Relaxed surfaces of AgAlSnS4 (I-4)

Miller indices refer to the conventional cell with roughly a = 5.8 Å, c = 10.3 Å. A slab's termination, or an adsorbate's site, needn't be the most stable one. Unless it was free, the lattice is the bulk crystal's, which may come from another functional.

A (101) slab (3 Ag, 3 Al, 12 S and 3 Sn atoms), relaxed in r2SCAN with the first 9 atoms held:
21
Lattice="5.787 0 0 -2.8935 5.823 0 0 0 28.8077" pbc="T T F"
Ag 2.894 2.947 11.564
S 4.344 0.944 12.222
Al 0 5.14 12.819
S 1.327 3.451 13.524
Sn 0 1.51 14.075
S -1.451 5.449 14.525
S 4.46 2.018 16.028
Ag 2.894 0.072 16.586
S 1.451 3.892 17.244
S -1.602 3.859 7.376
S 4.259 0.377 8.198
Al 3.195 2.264 8.488
Sn 0.019 4.435 9.067
S 1.288 2.384 9.561
S -1.33 4.9 10.995
Al 0.014 2.274 17.872
S 1.313 0.555 18.497
Sn 2.802 4.506 19.213
S 4.252 2.521 19.501
Ag 0.097 3.696 20.771
S 1.968 4.983 21.338

A (112) slab (8 Ag, 8 Al, 32 S and 8 Sn atoms), relaxed in r2SCAN with the first 14 atoms held:
56
Lattice="8.1841 0 0 0 13.0047 0 0 0 27.175" pbc="T T F"
Al 2.046 1.899 12.79
Ag 0 5.15 12.79
Sn 4.092 5.15 12.79
Al 2.046 8.402 12.79
Ag 0 11.653 12.79
Sn 4.092 11.653 12.79
S 4.01 0.977 13.424
S 4.01 7.48 13.424
S 0.082 1.088 13.56
S 2.134 4.002 13.615
S 0.082 7.59 13.56
S 2.134 10.504 13.615
S 6.05 4.105 13.742
S 6.05 10.607 13.742
S 7.911 3.307 7.218
S 7.911 9.809 7.218
S 6.104 4.267 7.594
S 6.104 10.769 7.594
Sn 0.027 2.501 9.508
Al 6.315 5.45 9.538
Sn 0.027 9.003 9.508
Al 6.315 11.953 9.538
S 6.284 1.153 10.105
Ag 4.207 2.463 10.1
S 6.284 7.655 10.105
Ag 4.207 8.965 10.1
S 0.066 4.753 10.376
S 4.238 4.944 10.381
S 0.066 11.256 10.376
S 4.238 11.446 10.381
S 1.969 1.426 10.537
S 1.969 7.928 10.537
Sn 8.143 1.249 15.964
Ag 4.239 1.363 15.951
Al 6.042 4.473 15.96
Sn 8.143 7.752 15.964
Ag 4.239 7.866 15.951
Al 6.042 10.975 15.96
S 6.256 0.045 16.83
S 7.879 3.463 16.785
S 6.256 6.547 16.83
S 7.879 9.966 16.785
S 4.221 3.687 16.927
S 4.221 10.189 16.927
S 2 0.342 16.981
S 2 6.845 16.981
Ag 1.807 4.443 17.668
Ag 1.807 10.945 17.668
Al 2.676 1.124 18.988
Al 2.676 7.626 18.988
Sn 4.664 3.927 19.56
Sn 4.664 10.429 19.56
S 2.185 3.077 19.795
S 2.185 9.579 19.795
S 4.097 6.393 19.992
S 4.097 12.895 19.992

A (211) slab (10 Ag, 10 Al, 40 S and 10 Sn atoms), relaxed in r2SCAN with the first 22 atoms held:
70
Lattice="10.4527 0 0 1.5219 12.9153 0 0 0 26.9356" pbc="T T F"
S 3.987 2.371 11.889
S 4.748 8.829 11.889
Sn 4.806 4.62 12.214
Sn 5.567 11.077 12.214
S 10.601 3.732 12.597
S 11.362 10.189 12.597
Al 1.181 5.727 12.841
Al 1.942 12.185 12.841
S 6.989 4.499 13.24
S 7.75 10.957 13.24
Ag 7.249 0.378 13.468
Ag 8.01 6.835 13.468
S 3.293 5.851 13.639
S 4.054 12.308 13.639
S 9.634 0.344 14.396
S 10.395 6.802 14.396
Sn 10.453 2.593 14.721
Sn 11.214 9.051 14.721
S 5.795 1.705 15.104
S 6.556 8.163 15.104
Al 6.828 3.701 15.348
Al 7.589 10.158 15.348
S 9.399 1.424 7.614
S 10.186 7.83 7.624
Sn 3.571 7.678 8.039
S 5.134 2.038 8.14
S 6.01 8.414 8.211
Al 10.424 3.183 8.456
Al 11.014 9.668 8.469
S 2.014 3.734 8.553
S 2.697 10.052 8.554
Ag 6.351 3.945 8.857
Ag 7.004 10.569 8.895
S 8.749 4.57 9.024
S 9.458 11.12 8.951
Sn 8.862 0.345 9.678
Sn 9.653 6.69 9.681
S 5.092 5.791 10.097
S 5.643 12.242 10.106
Al 5.184 1.357 10.214
Al 6.103 7.81 10.361
Ag 1.639 2.553 10.696
S 0.554 0.152 10.767
S 1.362 6.602 10.772
Ag 2.39 8.972 10.859
S 7.284 1.414 11.133
S 8.209 7.962 11.146
S 2.198 2.312 15.66
Ag 3.671 4.322 15.657
S 2.795 9.286 16.017
S 9.692 10.34 16.133
S 8.931 3.696 16.228
Ag 3.595 11.812 16.348
S 2.011 5.917 16.777
S 6.193 11.318 16.756
S 5.723 4.687 17.008
Sn 6.455 6.981 17.239
Sn 5.599 0.602 17.28
Al 2.799 7.78 17.757
Al 2.009 1.917 17.896
Ag 9.326 1.79 18.129
Ag 10.028 8.978 18.12
S 0.785 0.093 18.174
S 7.624 0.177 18.449
Sn 10.791 5.733 18.453
S 8.529 6.878 18.606
S 4.082 1.809 18.723
S 4.837 7.946 18.706
S 0.567 3.362 19.148
S 1.299 7.783 19.523
